Relaxed crystal structures

RaZn2O3 (Immm), relaxed in HSE06:
{"group": "Immm", "cell": {"a": 3.625, "b": 4.337, "c": 10.542}, "sites": [["Ra", "2a", 0, 0, 0], ["Zn", "4i", 0, 0, 0.3109], ["O", "2c", 0.5, 0.5, 0], ["O", "4j", 0.5, 0, 0.2213]]}

BaCd2O3 (Immm), relaxed in HSE06:
{"group": "Immm", "cell": {"a": 3.589, "b": 4.612, "c": 11.614}, "sites": [["Ba", "2a", 0, 0, 0], ["Cd", "4i", 0, 0, 0.3123], ["O", "2c", 0.5, 0.5, 0], ["O", "4j", 0.5, 0, 0.191]]}

SrCd2O3 (Immm), relaxed in HSE06:
{"group": "Immm", "cell": {"a": 3.413, "b": 4.59, "c": 11.469}, "sites": [["Sr", "2a", 0, 0, 0], ["Cd", "4i", 0, 0, 0.3129], ["O", "2c", 0.5, 0.5, 0], ["O", "4j", 0.5, 0, 0.1795]]}

CaZn2O3 (Immm), relaxed in HSE06:
{"group": "Immm", "cell": {"a": 3.167, "b": 4.251, "c": 10.31}, "sites": [["Ca", "2a", 0, 0, 0], ["Zn", "4i", 0, 0, 0.3122], ["O", "2c", 0.5, 0.5, 0], ["O", "4j", 0.5, 0, 0.1872]]}
